Relaxed structures: Mn8N

The outermost plane of Mn on both faces of a (111) film of Mn8N was replaced by Fe or Ni. The film has 18 atoms in its cell. They relaxed, at the in-plane lattice that an earlier step gave it.

A (111) film of Mn8N, about 8 Å thick, spin-polarized, relaxed in PBEsol (doubtful):
18
Lattice="5.0445 0 0 -2.5222 4.3686 0 0 0 19.2729" pbc="T T F"
Mn 0 0 6.549
Mn 2.522 0.076 6.522
Mn 1.327 2.146 6.522
Mn 3.718 2.146 6.522
N 0 2.912 7.572
Mn 2.522 1.456 8.556
Mn 0 1.393 8.667
Mn -1.315 3.672 8.667
Mn 1.315 3.672 8.667
Mn 1.207 0.697 10.606
Mn 3.838 0.697 10.606
Mn 2.522 2.975 10.606
Mn 0 2.912 10.717
N 2.522 1.456 11.701
Mn 0 0 12.724
Mn -1.195 2.222 12.751
Mn 1.195 2.222 12.751
Mn 0 4.293 12.751

A (111) film of Mn8N, about 8 Å thick, with Fe for the outermost Mn, spin-polarized, relaxed in PBEsol (doubtful):
18
Lattice="5.0445 0 0 -2.5222 4.3686 0 0 0 19.2284" pbc="T T F"
Fe 0 0 6.477
Fe 2.522 0.097 6.551
Fe 1.345 2.136 6.551
Fe 3.699 2.136 6.551
N 0 2.912 7.544
Mn 0 1.388 8.639
Mn 2.522 1.456 8.616
Mn -1.32 3.674 8.639
Mn 1.32 3.674 8.639
Mn 1.202 0.694 10.589
Mn 3.842 0.694 10.589
Mn 0 2.912 10.612
Mn 2.522 2.98 10.589
N 2.522 1.456 11.685
Fe -1.177 2.233 12.678
Fe 1.177 2.233 12.678
Fe 0 4.272 12.678
Fe 0 0 12.751

A (111) film of Mn8N, about 8 Å thick, with Fe for the outermost Mn, spin-polarized, relaxed in r2SCAN (doubtful):
18
Lattice="5.0445 0 0 -2.5222 4.3686 0 0 0 19.2284" pbc="T T F"
Fe 2.522 0.045 6.133
Fe 1.3 2.162 6.133
Fe 3.744 2.162 6.133
Fe 0 0 6.297
N 0 2.912 7.332
Mn 2.522 1.456 8.435
Mn 0 1.431 8.529
Mn -1.283 3.653 8.529
Mn 1.283 3.653 8.529
Mn 1.239 0.715 10.699
Mn 3.806 0.715 10.699
Mn 2.522 2.938 10.699
Mn 0 2.912 10.794
N 2.522 1.456 11.897
Fe 0 0 12.931
Fe -1.222 2.207 13.096
Fe 1.222 2.207 13.096
Fe 0 4.324 13.096

A (111) film of Mn8N, about 8 Å thick, with Ni for the outermost Mn, spin-polarized, relaxed in PBEsol:
18
Lattice="5.0445 0 0 -2.5222 4.3686 0 0 0 19.2284" pbc="T T F"
Ni 0 0 6.587
Ni 2.522 0.1 6.564
Ni 1.348 2.134 6.564
Ni 3.697 2.134 6.564
N 0 2.912 7.529
Mn 0 1.402 8.648
Mn -1.308 3.668 8.648
Mn 1.308 3.668 8.648
Mn 2.522 1.456 8.685
Mn 0 2.912 10.543
Mn 1.214 0.701 10.58
Mn 3.83 0.701 10.58
Mn 2.522 2.967 10.58
N 2.522 1.456 11.7
Ni 0 0 12.641
Ni -1.174 2.234 12.664
Ni 1.174 2.234 12.664
Ni 0 4.268 12.664

A (111) film of Mn8N, about 8 Å thick, with Ni for the outermost Mn, spin-polarized, relaxed in r2SCAN (doubtful):
18
Lattice="5.0445 0 0 -2.5222 4.3686 0 0 0 19.2284" pbc="T T F"
Ni 2.522 0.121 6.348
Ni 1.366 2.124 6.348
Ni 3.678 2.124 6.348
Ni 0 0 6.419
N 0 2.912 7.279
Mn 0 1.43 8.505
Mn 2.522 1.456 8.495
Mn -1.284 3.653 8.505
Mn 1.284 3.653 8.505
Mn 1.239 0.715 10.723
Mn 3.806 0.715 10.723
Mn 0 2.912 10.734
Mn 2.522 2.938 10.723
N 2.522 1.456 11.949
Ni 0 0 12.809
Ni -1.156 2.245 12.881
Ni 1.156 2.245 12.881
Ni 0 4.247 12.881
